Relaxed structures from a DFT study of these cases:
- RuO4 adsorbed on a full inhibitor layer of trimethoxy(propyl)silane (bound by Si(nPr)(OMe)3 + H* → SiC5H13O2* + CH4O; 2.8 per nm²), less one molecule per cell, on amorphous SiO2 with 4.1 OH per nm²
- the reaction O-H* + RuO4 → O-RuO3(OH)* at a full inhibitor layer of trimethoxy(propyl)silane (bound by Si(nPr)(OMe)3 + H* → SiC5H13O2* + CH4O; 2.8 per nm²) on amorphous SiO2 with 4.1 OH per nm²
- the reaction [C5H12O2Si]H* + RuO4 → [C5H12O2Si]ORuO2(OH)* at a full inhibitor layer of trimethoxy(propyl)silane (bound by Si(nPr)(OMe)3 + H* → SiC5H13O2* + CH4O; 2.8 per nm²), less one molecule per cell, on amorphous SiO2 with 4.1 OH per nm²
- the reaction [C5H12O2Si]H* + RuO4 → [C5H12O2Si]ORuO2(OH)* at a full inhibitor layer of trimethoxy(propyl)silane (bound by Si(nPr)(OMe)3 + H* → SiC5H13O2* + CH4O; 2.8 per nm²) on amorphous SiO2 with 4.1 OH per nm²
- RuO4 adsorbed on a full inhibitor layer of trimethoxy(propyl)silane (bound by Si(nPr)(OMe)3 + H* → SiC5H13O2* + CH4O; 2.8 per nm²) on amorphous SiO2 with 4.1 OH per nm²

They can include metastable forms and reference structures, such as a clean host or a free molecule. Learned potentials proposed many of the starting structures, and made any amorphous part.

A slab (C20H60O72RuSi33), relaxed in r2SCAN+rVV10 with the first 34 atoms held:
186
Lattice="12.0481 0 0 -0.1842 12.0409 0 0 0 27.5" pbc="T T F"
H 6.495 8.504 6
H 1.397 2.37 6.221
H 5.891 4.253 6.189
H 11.44 11.547 6.235
O 0.269 11.591 6.618
O 0.771 2.226 6.933
O 8.161 3.645 7.092
H 10.633 4.226 7.212
Si 6.606 3.958 7.436
Si 6.571 8.685 7.449
Si 0.771 0.764 7.654
O 7.192 10.182 7.743
H 2.94 4.14 7.884
Si 9.444 3.98 8.027
O 5.941 2.668 8.148
O 7.549 7.546 8.092
O 5.076 8.57 8.086
O 2.237 0.405 8.21
O 6.488 5.182 8.481
O 9.145 0.083 8.704
O 11.695 0.874 8.784
O 9.067 5.368 8.81
O 3.884 10.753 8.875
O 9.703 2.679 8.951
Si 7.654 6.183 8.968
Si 7.948 10.878 9
Si 3.326 0.06 9.347
Si 10.2 1.178 9.301
Si 4.285 9.267 9.312
O 8.806 9.659 9.647
O 2.968 8.441 9.835
O 6.863 11.426 10.101
O 5.329 9.28 10.562
O 2.308 11.819 10.685
Si 3.021 4.303 9.326
O 3.066 5.899 9.45
O 4.472 1.156 9.658
Si 5.361 2.507 9.659
O 4.373 3.729 9.997
O 1.787 3.635 10.142
O 7.313 6.459 10.519
Si 2.869 7.019 10.563
O 6.54 2.607 10.768
O 10.345 1.113 10.906
O 1.415 6.769 11.238
Si 9.178 9.47 11.221
O 10.644 10.056 11.489
O 11.729 3.29 11.564
O 4.13 7.041 11.597
Si 1.296 3.337 11.658
O 9.016 7.956 11.74
Si 7.103 11.484 11.714
O 9.027 3.178 11.761
Si 10.444 2.38 11.927
Si 4.991 8.397 11.921
Si 7.596 2.439 11.984
Si 7.686 7.048 11.974
Si 1.977 0.313 12.112
O 7.942 0.862 12.073
O 8.142 10.333 12.101
O 1.971 1.946 12.19
O 0.285 11.871 12.339
O 6.416 7.93 12.53
O 1.721 4.585 12.641
Si 1.178 6.128 12.711
O 5.865 11.3 12.749
Si 11.369 10.67 12.793
O 4.018 9.272 12.877
O 8.005 5.883 13.026
O 2.711 11.632 13.236
O 11.713 6.131 13.288
O 0.205 9.418 13.317
O 10.713 1.856 13.422
O 7.019 2.816 13.447
O 1.921 7.221 13.677
Si 3.334 10.302 13.924
O 10.311 11.318 13.856
Si 1.104 8.509 14.304
Si 5.896 11.343 14.391
Si 10.222 0.764 14.5
H 4.358 3.417 14.485
H 5.357 4.889 14.491
Si 8.53 5.645 14.55
O 9.181 4.159 14.633
Si 7.301 1.989 14.833
H 3.605 4.992 14.795
Si 11.29 6.492 14.834
O 9.709 6.746 14.849
O 2.259 9.501 14.838
O 6.172 0.82 14.885
O 8.696 1.15 14.886
H 1.046 2.329 14.87
O 4.47 10.807 14.942
C 4.504 4.394 14.957
H 4.369 7.758 15.028
O 7.022 10.372 15.022
H 2.646 1.565 15.077
O 0.06 7.827 15.337
H 9.578 3.916 15.49
H 9.959 9.43 15.456
C 1.875 2.168 15.565
O 7.343 5.783 15.619
H 2.302 3.135 15.834
O 11.764 5.279 15.795
H 6.96 6.667 15.809
O 11.066 0.891 15.859
O 7.034 2.913 16.117
C 4.678 7.846 16.071
O 6.085 8.06 16.138
O 4.701 4.272 16.363
Si 6.96 9.426 16.368
H 4.128 8.66 16.543
C 9.643 9.479 16.495
H 4.451 6.906 16.577
O 0.355 11.001 16.625
O 8.413 8.79 16.673
O 1.435 1.534 16.76
H 9.561 10.53 16.787
Si 0.17 0.532 16.938
H 4.721 1.226 16.948
Si 5.811 3.354 17.132
H 10.399 8.994 17.112
O 10.387 3.646 17.199
H 2.252 5.784 17.184
Si 11.382 4.948 17.342
H 1.127 9.224 17.287
H 2.252 10.597 17.377
C 1.208 10.291 17.503
H 5.308 10.739 17.635
C 5.087 1.786 17.817
C 6.353 10.443 17.79
H 6.923 11.382 17.761
O 10.544 6.241 17.879
H 5.857 6.174 17.969
H 9.129 2.279 18.057
H 1.294 3.688 18.073
H 5.924 1.193 18.206
C 9.48 3.294 18.244
H 8.623 3.963 18.249
C 1.869 5.785 18.209
H 7.584 5.89 18.195
H 1.373 6.755 18.346
O 6.38 4.208 18.395
C 0.845 4.646 18.359
H 3.193 2.537 18.546
C 6.588 5.603 18.542
H 0.916 10.454 18.549
H 9.664 0.018 18.553
C 11.704 0.72 18.707
H 11.476 1.777 18.871
C 3.987 1.865 18.882
H 3.507 0.881 18.966
H 3.558 4.716 19.039
O 3.419 8.988 18.952
H 3.755 6.463 19.051
H 10.612 10.828 19.05
H 9.97 3.322 19.224
C 3.029 5.658 19.186
C 10.355 6.695 19.206
H 9.935 7.701 19.159
H 5.928 8.869 19.21
C 6.52 9.791 19.165
C 10.359 11.885 19.185
H 0.544 0.527 19.325
H 7.562 9.482 19.301
H 0.558 4.539 19.414
H 6.482 5.848 19.601
H 9.652 6.053 19.745
H 11.3 6.733 19.756
H 4.96 3.269 20.228
H 2.677 5.685 20.222
H 5.091 11.096 20.151
C 4.49 2.285 20.257
C 6.113 10.73 20.293
H 6.757 11.613 20.309
O 1.257 8.316 20.512
Ru 2.731 9.133 20.483
C 10.176 0.098 20.642
H 5.238 1.579 20.627
H 9.859 1.134 20.788
O 2.473 10.762 20.826
H 3.673 2.314 20.983
H 9.178 11.491 20.973
H 6.173 10.251 21.273
H 10.85 11.962 21.295
O 3.774 8.468 21.623

A slab (C20H60O72RuSi33), relaxed in r2SCAN+rVV10 with the first 34 atoms held:
186
Lattice="12.0481 0 0 -0.1842 12.0409 0 0 0 27.5" pbc="T T F"
H 6.495 8.504 6
H 1.397 2.37 6.221
H 5.891 4.253 6.189
H 11.44 11.547 6.235
O 0.269 11.591 6.618
O 0.771 2.226 6.933
O 8.161 3.645 7.092
H 10.633 4.226 7.212
Si 6.606 3.958 7.436
Si 6.571 8.685 7.449
Si 0.771 0.764 7.654
O 7.192 10.182 7.743
H 2.94 4.14 7.884
Si 9.444 3.98 8.027
O 5.941 2.668 8.148
O 7.549 7.546 8.092
O 5.076 8.57 8.086
O 2.237 0.405 8.21
O 6.488 5.182 8.481
O 9.145 0.083 8.704
O 11.695 0.874 8.784
O 9.067 5.368 8.81
O 3.884 10.753 8.875
O 9.703 2.679 8.951
Si 7.654 6.183 8.968
Si 7.948 10.878 9
Si 3.326 0.06 9.347
Si 10.2 1.178 9.301
Si 4.285 9.267 9.312
O 8.806 9.659 9.647
O 2.968 8.441 9.835
O 6.863 11.426 10.101
O 5.329 9.28 10.562
O 2.308 11.819 10.685
Si 3.01 4.301 9.328
O 3.024 5.896 9.469
O 4.469 1.161 9.659
Si 5.356 2.514 9.657
O 4.37 3.739 9.991
O 1.787 3.607 10.139
O 7.299 6.47 10.512
Si 2.853 7.025 10.58
O 6.537 2.626 10.764
O 10.356 1.109 10.905
Si 9.192 9.474 11.219
O 1.409 6.783 11.286
O 10.665 10.031 11.502
O 11.737 3.295 11.579
O 4.127 7.043 11.599
O 9.038 3.181 11.73
Si 1.305 3.326 11.661
O 9.012 7.96 11.733
Si 7.112 11.487 11.717
Si 10.449 2.38 11.921
Si 4.986 8.401 11.919
Si 7.604 2.454 11.967
Si 7.677 7.063 11.961
Si 1.983 0.302 12.119
O 7.937 0.875 12.053
O 8.169 10.351 12.1
O 1.967 1.934 12.202
O 0.299 11.839 12.348
O 6.413 7.942 12.528
O 1.756 4.573 12.634
Si 1.204 6.11 12.754
Si 11.385 10.642 12.813
O 5.898 11.287 12.776
O 4.009 9.281 12.864
O 8.001 5.89 12.999
O 2.724 11.634 13.245
O 10.708 1.848 13.416
O 7.053 2.846 13.436
O 11.762 6.057 13.392
O 0.204 9.385 13.358
O 1.948 7.204 13.716
Si 3.342 10.302 13.929
O 10.332 11.302 13.871
Si 1.127 8.491 14.342
H 5.445 4.802 14.42
Si 5.9 11.378 14.418
Si 10.214 0.75 14.491
H 4.407 3.359 14.511
O 9.279 4.169 14.505
Si 8.582 5.64 14.494
H 3.704 4.971 14.74
O 8.671 1.109 14.83
Si 7.303 1.991 14.812
O 9.723 6.769 14.826
H 4.649 7.675 14.762
O 6.122 0.876 14.86
H 1.017 2.694 14.888
C 4.588 4.356 14.925
Si 11.303 6.485 14.913
O 2.279 9.494 14.851
O 4.483 10.799 14.941
H 10.017 4.049 15.113
O 7.035 10.484 15.138
H 2.44 1.704 15.311
O 0.097 7.805 15.39
H 9.63 9.248 15.362
O 7.417 5.73 15.593
C 1.757 2.485 15.667
H 7.073 6.633 15.785
C 4.892 7.707 15.824
O 11.016 0.926 15.867
H 2.331 3.39 15.86
O 11.627 5.27 15.942
O 6.268 8.051 15.998
O 7.105 2.918 16.099
O 4.8 4.307 16.332
H 4.732 6.716 16.25
H 4.236 8.424 16.319
C 9.625 9.494 16.423
Si 6.901 9.504 16.457
H 9.832 10.56 16.538
O 0.759 11.478 16.611
O 1.125 2.106 16.883
H 2.386 6.462 16.915
H 10.399 8.918 16.926
H 2.803 11.753 16.89
Si 0.133 0.815 16.995
O 8.375 9.165 17.021
Si 5.935 3.441 17.131
H 9.526 2.738 17.151
H 2.174 10.127 17.22
H 4.896 1.214 17.327
H 9.049 4.444 17.267
C 1.964 11.191 17.313
H 4.805 10.201 17.513
H 9.005 0.331 17.596
Si 11.644 5.246 17.597
C 9.537 3.621 17.793
C 5.858 10.204 17.818
H 6.098 6.31 17.892
C 5.207 1.996 18.028
H 1.799 4.33 18.034
C 2.134 6.478 17.983
O 10.785 6.598 17.962
H 6.109 11.258 17.979
H 7.812 5.98 18.149
H 1.551 7.393 18.138
O 10.88 3.93 18.155
O 6.562 4.336 18.33
C 1.284 5.252 18.322
H 3.147 2.538 18.352
H 1.883 11.444 18.376
C 6.803 5.719 18.476
H 6.026 1.563 18.621
H 4.029 5.652 18.601
H 3.996 7.42 18.601
C 9.071 0.186 18.678
C 11.564 0.795 18.74
H 8.96 3.411 18.693
H 10.521 10.838 18.7
C 3.408 6.524 18.812
H 5.908 8.342 18.921
O 0.309 9.254 18.936
H 11.252 1.811 18.999
C 4.046 2.383 18.955
H 8.165 11.459 18.958
C 6.025 9.411 19.123
C 10.288 11.823 19.117
H 8.769 1.123 19.152
H 0.413 0.618 19.349
C 10.317 6.858 19.275
H 9.837 7.838 19.278
H 4.261 3.34 19.442
H 1.156 5.185 19.411
H 6.686 5.975 19.532
H 7.05 9.526 19.49
H 3.603 0.354 19.587
H 9.589 6.105 19.591
H 4.006 9.719 19.842
H 3.174 6.525 19.879
C 3.768 1.339 20.028
H 11.139 6.856 20.002
C 5.035 9.83 20.2
H 10.281 11.696 20.205
H 5.171 10.878 20.472
H 2.886 1.592 20.622
Ru 0.592 9.392 20.589
H 4.617 1.25 20.71
O 1.452 10.812 20.879
O 1.494 8.066 21.106
H 5.141 9.225 21.103
O 11.175 9.434 21.417

A slab (C20H60O72RuSi33), relaxed in r2SCAN+rVV10 with the first 34 atoms held:
186
Lattice="12.0481 0 0 -0.1842 12.0409 0 0 0 27.5" pbc="T T F"
H 6.495 8.504 6
H 1.397 2.37 6.221
H 5.891 4.253 6.189
H 11.44 11.547 6.235
O 0.269 11.591 6.618
O 0.771 2.226 6.933
O 8.161 3.645 7.092
H 10.633 4.226 7.212
Si 6.606 3.958 7.436
Si 6.571 8.685 7.449
Si 0.771 0.764 7.654
O 7.192 10.182 7.743
H 2.94 4.14 7.884
Si 9.444 3.98 8.027
O 5.941 2.668 8.148
O 7.549 7.546 8.092
O 5.076 8.57 8.086
O 2.237 0.405 8.21
O 6.488 5.182 8.481
O 9.145 0.083 8.704
O 11.695 0.874 8.784
O 9.067 5.368 8.81
O 3.884 10.753 8.875
O 9.703 2.679 8.951
Si 7.654 6.183 8.968
Si 7.948 10.878 9
Si 3.326 0.06 9.347
Si 10.2 1.178 9.301
Si 4.285 9.267 9.312
O 8.806 9.659 9.647
O 2.968 8.441 9.835
O 6.863 11.426 10.101
O 5.329 9.28 10.562
O 2.308 11.819 10.685
Si 3.021 4.303 9.326
O 3.067 5.899 9.451
O 4.473 1.157 9.659
Si 5.361 2.508 9.659
O 4.373 3.729 9.997
O 1.789 3.634 10.142
O 7.314 6.46 10.518
Si 2.87 7.019 10.564
O 6.541 2.612 10.767
O 10.347 1.112 10.906
O 1.416 6.769 11.239
Si 9.18 9.473 11.22
O 10.644 10.064 11.481
O 11.732 3.289 11.564
O 4.131 7.042 11.598
Si 1.299 3.337 11.658
O 9.021 7.957 11.739
Si 7.102 11.484 11.718
O 9.032 3.179 11.755
Si 10.447 2.38 11.925
Si 4.997 8.395 11.923
Si 7.6 2.443 11.979
Si 7.692 7.048 11.971
Si 1.98 0.315 12.112
O 7.941 0.865 12.068
O 8.142 10.333 12.103
O 1.976 1.947 12.193
O 0.289 11.875 12.341
O 6.422 7.929 12.527
O 1.725 4.585 12.64
Si 1.179 6.126 12.711
Si 11.372 10.671 12.787
O 5.875 11.302 12.767
O 4.03 9.27 12.885
O 8.014 5.877 13.017
O 2.72 11.633 13.23
O 11.714 6.125 13.289
O 0.208 9.414 13.297
O 10.714 1.855 13.42
O 7.031 2.825 13.445
O 1.92 7.22 13.678
Si 3.338 10.304 13.923
O 10.317 11.314 13.855
Si 1.102 8.512 14.294
Si 5.887 11.366 14.411
Si 10.226 0.76 14.497
H 4.357 3.392 14.482
H 5.362 4.861 14.466
Si 8.533 5.638 14.542
O 9.196 4.158 14.634
Si 7.31 1.991 14.827
H 3.614 4.971 14.794
Si 11.287 6.496 14.831
O 9.705 6.745 14.845
O 2.254 9.505 14.827
O 6.153 0.851 14.883
O 8.694 1.135 14.871
H 1.111 2.351 14.938
C 4.513 4.371 14.946
O 4.463 10.814 14.95
H 2.64 1.445 15.116
H 4.164 7.731 15.12
O 7.012 10.426 15.088
O 0.051 7.836 15.325
H 9.882 9.405 15.403
H 9.582 3.922 15.497
C 1.927 2.101 15.623
O 7.337 5.77 15.603
H 6.914 6.645 15.736
O 11.762 5.295 15.807
O 11.071 0.898 15.853
H 2.439 3.02 15.911
O 6.015 8.048 15.971
O 7.075 2.913 16.119
C 4.617 7.804 16.108
O 4.729 4.256 16.35
Si 6.897 9.378 16.35
C 9.58 9.427 16.448
H 4.479 6.85 16.622
O 8.353 8.732 16.625
O 0.321 10.968 16.593
H 4.124 8.601 16.671
O 1.436 1.486 16.808
H 9.5 10.471 16.766
Si 0.154 0.494 16.94
H 10.343 8.928 17.043
H 4.724 1.181 17.07
Si 5.846 3.351 17.124
O 10.392 3.683 17.234
H 2.14 6.034 17.236
H 2.213 10.408 17.249
H 0.957 9.153 17.298
Si 11.394 4.979 17.36
C 1.158 10.213 17.457
H 5.251 10.606 17.758
C 5.115 1.818 17.873
O 10.572 6.284 17.902
C 6.256 10.188 17.889
H 1.369 3.783 18.003
H 5.861 6.167 17.974
H 9.162 2.303 18.112
H 6.907 11.048 18.098
H 7.594 5.893 18.159
H 5.939 1.25 18.326
C 9.514 3.317 18.3
H 8.654 3.981 18.335
C 1.824 5.899 18.277
H 3.179 2.572 18.441
O 6.399 4.206 18.393
C 0.872 4.692 18.357
H 9.607 0.013 18.489
C 6.608 5.601 18.53
H 1.283 6.815 18.544
H 0.95 10.452 18.507
C 11.658 0.667 18.701
H 3.151 0.091 18.817
H 3.663 4.908 18.847
H 11.458 1.728 18.871
C 4.025 2.069 18.918
H 5.56 8.416 18.909
H 10.517 10.798 19.018
H 3.674 6.647 19.131
H 7.27 8.723 19.112
C 6.291 9.214 19.076
C 10.28 11.861 19.145
C 3.05 5.751 19.167
C 10.377 6.716 19.234
H 10.008 7.743 19.204
H 0.476 0.44 19.335
H 10.032 3.336 19.266
H 0.606 4.498 19.405
C 3.528 0.786 19.573
H 6.523 5.851 19.591
O 2.92 9.12 19.585
H 4.402 2.749 19.688
H 9.634 6.097 19.745
H 11.31 6.692 19.808
H 4.339 0.29 20.113
H 2.758 5.58 20.206
H 2.722 0.984 20.284
C 6.009 9.884 20.413
H 5.021 10.349 20.412
C 10.066 0.084 20.592
H 6.737 10.672 20.618
H 9.767 1.126 20.729
O 0.792 10.268 20.869
H 9.048 11.493 20.904
Ru 2.076 9.19 21.041
H 6.045 9.17 21.24
H 10.721 11.93 21.263
O 1.482 7.661 21.42
O 3.113 9.72 22.254

A slab (C20H60O68Si33), relaxed in r2SCAN+rVV10 with the first 34 atoms held:
181
Lattice="12.0481 0 0 -0.1842 12.0409 0 0 0 30" pbc="T T F"
H 6.495 8.504 6
H 1.397 2.37 6.221
H 5.891 4.253 6.189
H 11.44 11.547 6.235
O 0.269 11.591 6.618
O 0.771 2.226 6.933
O 8.161 3.645 7.092
H 10.633 4.226 7.212
Si 6.606 3.958 7.436
Si 6.571 8.685 7.449
Si 0.771 0.764 7.654
O 7.192 10.182 7.744
H 2.94 4.14 7.884
Si 9.444 3.98 8.027
O 5.941 2.668 8.148
O 7.549 7.546 8.092
O 5.076 8.57 8.086
O 2.237 0.405 8.21
O 6.488 5.182 8.481
O 9.145 0.083 8.704
O 11.695 0.874 8.784
O 9.067 5.368 8.81
O 3.884 10.753 8.875
O 9.703 2.679 8.951
Si 7.654 6.183 8.968
Si 7.948 10.878 9.001
Si 3.326 0.06 9.346
Si 10.2 1.178 9.301
Si 4.285 9.267 9.312
O 8.806 9.659 9.647
O 2.968 8.441 9.835
O 6.863 11.426 10.101
O 5.329 9.28 10.562
O 2.308 11.819 10.685
Si 3.021 4.302 9.326
O 3.066 5.898 9.453
O 4.472 1.156 9.659
Si 5.361 2.507 9.658
O 4.374 3.729 9.997
O 1.789 3.634 10.143
O 7.308 6.461 10.518
Si 2.868 7.02 10.565
O 6.541 2.607 10.768
O 10.345 1.111 10.906
O 1.413 6.773 11.239
Si 9.18 9.467 11.22
O 10.648 10.047 11.483
O 11.728 3.29 11.56
O 4.128 7.043 11.599
Si 1.295 3.338 11.659
O 9.013 7.953 11.74
Si 7.106 11.482 11.716
O 9.029 3.178 11.758
Si 10.445 2.379 11.927
Si 4.99 8.398 11.922
Si 7.598 2.439 11.982
Si 7.682 7.047 11.972
Si 1.974 0.315 12.11
O 7.943 0.862 12.072
O 8.147 10.332 12.101
O 1.969 1.947 12.194
O 0.281 11.872 12.329
O 6.415 7.932 12.531
O 1.716 4.588 12.641
Si 1.173 6.13 12.71
Si 11.369 10.669 12.785
O 5.876 11.295 12.761
O 4.018 9.277 12.875
O 7.997 5.876 13.019
O 2.705 11.634 13.237
O 11.705 6.137 13.281
O 0.21 9.422 13.313
O 10.716 1.857 13.422
O 7.026 2.819 13.446
O 1.916 7.219 13.681
O 10.307 11.316 13.842
Si 3.331 10.305 13.922
Si 1.102 8.511 14.304
H 5.356 4.873 14.429
Si 5.895 11.355 14.403
Si 10.228 0.759 14.497
H 4.358 3.401 14.477
Si 8.524 5.642 14.542
O 9.184 4.161 14.629
Si 7.309 1.993 14.832
H 3.608 4.984 14.751
Si 11.279 6.499 14.826
O 9.695 6.755 14.834
O 2.261 9.498 14.837
O 6.169 0.835 14.887
O 8.702 1.151 14.886
C 4.509 4.391 14.919
O 4.465 10.814 14.939
H 1.078 2.428 14.96
H 4.35 7.794 15.012
O 7.016 10.4 15.071
H 2.596 1.523 15.219
O 0.048 7.834 15.331
H 9.727 9.278 15.31
H 9.58 3.92 15.486
O 7.34 5.784 15.613
C 1.875 2.207 15.677
O 11.083 0.862 15.848
O 11.744 5.284 15.788
H 6.952 6.668 15.794
H 2.386 3.136 15.933
O 7.049 2.924 16.114
C 4.681 7.816 16.051
O 6.085 8.057 16.106
O 4.723 4.312 16.326
Si 6.894 9.453 16.413
C 9.591 9.474 16.37
H 4.484 6.838 16.494
H 9.622 10.553 16.537
H 4.122 8.586 16.587
O 0.477 11.07 16.667
O 8.362 8.919 16.829
O 1.348 1.656 16.878
H 10.402 9.004 16.923
Si 0.153 0.559 16.98
H 4.679 1.288 16.955
Si 5.823 3.393 17.111
O 10.39 3.654 17.221
H 2.112 6.005 17.171
Si 11.35 4.984 17.34
H 1.343 9.344 17.341
H 2.422 10.754 17.334
C 1.399 10.417 17.529
H 5.132 10.79 17.491
C 5.057 1.856 17.814
O 10.454 6.263 17.818
C 6.102 10.384 17.802
H 5.796 6.213 18.002
H 6.734 11.262 17.995
H 9.067 2.349 18.08
H 1.31 3.838 18.109
H 7.539 5.97 18.147
H 5.861 1.238 18.234
H 8.627 4.052 18.248
C 1.766 5.971 18.21
H 9.529 0.029 18.268
C 9.457 3.35 18.26
O 6.385 4.256 18.37
C 0.812 4.776 18.378
H 1.22 6.908 18.373
H 3.214 2.758 18.5
C 6.567 5.653 18.53
H 1.161 10.596 18.583
C 11.543 0.68 18.707
H 3.385 1.086 18.936
H 11.322 1.732 18.902
C 3.944 2.025 18.856
H 3.588 5.042 18.927
H 5.312 8.7 18.904
H 10.384 10.798 18.853
H 3.593 6.803 19.04
H 9.687 7.728 18.997
C 10.131 11.853 19.001
C 2.967 5.913 19.144
C 10.243 6.796 19.11
C 5.945 9.575 19.093
H 9.939 3.369 19.245
H 0.304 0.427 19.403
H 0.526 4.672 19.433
H 6.919 9.179 19.398
H 6.499 5.879 19.597
H 11.191 7.002 19.617
H 9.653 6.113 19.73
H 4.365 10.796 19.938
C 4.451 2.422 20.236
H 4.995 3.366 20.205
H 2.649 5.847 20.188
C 5.345 10.403 20.223
C 9.763 0.013 20.406
H 5.983 11.26 20.454
H 9.447 1.048 20.557
H 5.135 1.663 20.628
H 8.716 11.41 20.592
H 3.626 2.523 20.945
H 5.223 9.818 21.136
H 10.337 11.827 21.159

A slab (C20H60O68Si33), relaxed in r2SCAN+rVV10 with the first 34 atoms held:
181
Lattice="12.0481 0 0 -0.1842 12.0409 0 0 0 30" pbc="T T F"
H 6.495 8.504 6
H 1.397 2.37 6.221
H 5.891 4.253 6.189
H 11.44 11.547 6.235
O 0.269 11.591 6.618
O 0.771 2.226 6.933
O 8.161 3.645 7.092
H 10.633 4.226 7.212
Si 6.606 3.958 7.436
Si 6.571 8.685 7.449
Si 0.771 0.764 7.654
O 7.192 10.182 7.744
H 2.94 4.14 7.884
Si 9.444 3.98 8.027
O 5.941 2.668 8.148
O 7.549 7.546 8.092
O 5.076 8.57 8.086
O 2.237 0.405 8.21
O 6.488 5.182 8.481
O 9.145 0.083 8.704
O 11.695 0.874 8.784
O 9.067 5.368 8.81
O 3.884 10.753 8.875
O 9.703 2.679 8.951
Si 7.654 6.183 8.968
Si 7.948 10.878 9.001
Si 3.326 0.06 9.346
Si 10.2 1.178 9.301
Si 4.285 9.267 9.312
O 8.806 9.659 9.647
O 2.968 8.441 9.835
O 6.863 11.426 10.101
O 5.329 9.28 10.562
O 2.308 11.819 10.685
Si 3.016 4.303 9.328
O 3.027 5.898 9.472
O 4.468 1.163 9.66
Si 5.359 2.514 9.66
O 4.377 3.743 9.99
O 1.796 3.611 10.142
O 7.305 6.463 10.515
Si 2.852 7.027 10.582
O 6.53 2.62 10.78
O 10.351 1.112 10.903
Si 9.184 9.47 11.219
O 1.406 6.788 11.286
O 10.66 10.03 11.483
O 11.735 3.303 11.552
O 4.122 7.048 11.605
O 9.034 3.189 11.725
Si 1.302 3.332 11.66
O 9.012 7.956 11.738
Si 7.109 11.489 11.717
Si 10.449 2.392 11.906
Si 4.989 8.401 11.926
Si 7.607 2.451 11.976
Si 7.68 7.053 11.966
Si 1.981 0.31 12.113
O 7.944 0.872 12.058
O 8.158 10.345 12.101
O 1.967 1.942 12.205
O 0.291 11.859 12.319
O 6.416 7.935 12.526
O 1.738 4.581 12.639
Si 1.189 6.118 12.753
Si 11.391 10.651 12.78
O 5.884 11.305 12.769
O 4.024 9.272 12.894
O 8.001 5.878 13.007
O 2.711 11.625 13.236
O 0.235 9.405 13.309
O 10.714 1.865 13.396
O 11.741 6.07 13.38
O 7.084 2.834 13.459
O 1.932 7.212 13.72
O 10.34 11.306 13.839
Si 3.338 10.305 13.936
H 4.371 3.326 14.324
Si 1.119 8.514 14.325
H 5.371 4.796 14.448
Si 5.892 11.379 14.412
Si 10.258 0.755 14.469
Si 8.555 5.647 14.518
O 9.281 4.19 14.566
H 3.618 4.874 14.748
Si 7.354 1.974 14.83
O 9.691 6.792 14.826
O 6.166 0.866 14.881
O 8.721 1.094 14.852
C 4.515 4.265 14.868
Si 11.271 6.514 14.891
O 2.267 9.509 14.866
O 4.467 10.83 14.949
H 4.33 7.493 15.038
H 1.627 1.943 15.128
O 7.01 10.441 15.099
H 9.67 9.269 15.213
H 9.916 4.061 15.281
O 0.058 7.847 15.353
O 7.383 5.73 15.604
H 2.671 0.657 15.787
O 11.143 0.939 15.787
H 6.976 6.611 15.771
O 6.124 8.019 15.911
C 2.18 1.609 16.013
O 11.592 5.358 15.984
C 4.754 7.641 16.033
O 7.171 2.887 16.134
H 2.944 2.349 16.25
O 4.691 4.021 16.257
C 9.549 9.52 16.264
Si 6.868 9.408 16.373
H 9.53 10.606 16.365
H 4.704 6.701 16.586
H 4.175 8.408 16.552
H 2.261 6.395 16.682
O 8.36 8.938 16.786
H 10.396 9.131 16.825
O 0.232 11.003 16.784
H 2.34 4.667 16.906
Si -0.001 0.521 17.071
O 1.313 1.484 17.14
Si 5.931 3.383 17.092
H 4.973 1.159 17.378
C 2.018 5.594 17.394
Si 0.177 5.504 17.504
H 2.079 10.39 17.506
H 0.764 9.192 17.585
H 4.949 10.392 17.563
C 1.012 10.248 17.704
H 9.625 6.887 17.789
C 5.985 10.146 17.824
H 9.153 0.162 17.877
H 8.527 4.513 18.004
C 5.284 1.948 18.075
O 6.452 4.545 18.112
H 6.458 11.104 18.072
O 11.674 6.859 18.234
O 11.627 4.196 18.282
H 3.319 2.782 18.422
H 3.883 5.599 18.466
C 11.083 0.772 18.628
H 10.841 1.84 18.645
C 10.314 7.028 18.627
H 2.996 7.954 18.567
H 6.106 1.517 18.664
C 7.718 4.492 18.741
C 2.829 5.796 18.684
H 0.807 10.536 18.743
H 9.827 10.927 18.715
C 9.605 11.999 18.747
H 5.596 8.239 18.78
H 3.196 0.359 19.029
C 4.119 2.314 19.003
H 10.193 8.047 18.995
C 6.02 9.215 19.045
C 2.689 7.189 19.286
H 7.063 9.022 19.319
H 7.825 3.589 19.356
H 2.542 5.045 19.427
H 7.808 5.364 19.39
H 10.054 6.327 19.426
H 11.724 0.594 19.5
H 1.657 7.406 19.567
C 3.551 1.108 19.74
H 4.453 3.068 19.723
H 0.707 3.272 19.75
C 11.93 3.984 19.656
C 9.013 0.278 20.018
H 4.218 9.962 19.99
H 8.744 1.338 20.052
H 11.049 3.569 20.149
H 7.907 11.736 20.084
H 0.155 4.917 20.163
H 3.319 7.299 20.171
C 5.268 9.785 20.239
H 4.31 0.64 20.371
H 2.707 1.386 20.377
H 5.696 10.741 20.548
H 9.611 0.061 20.907
H 5.301 9.108 21.096
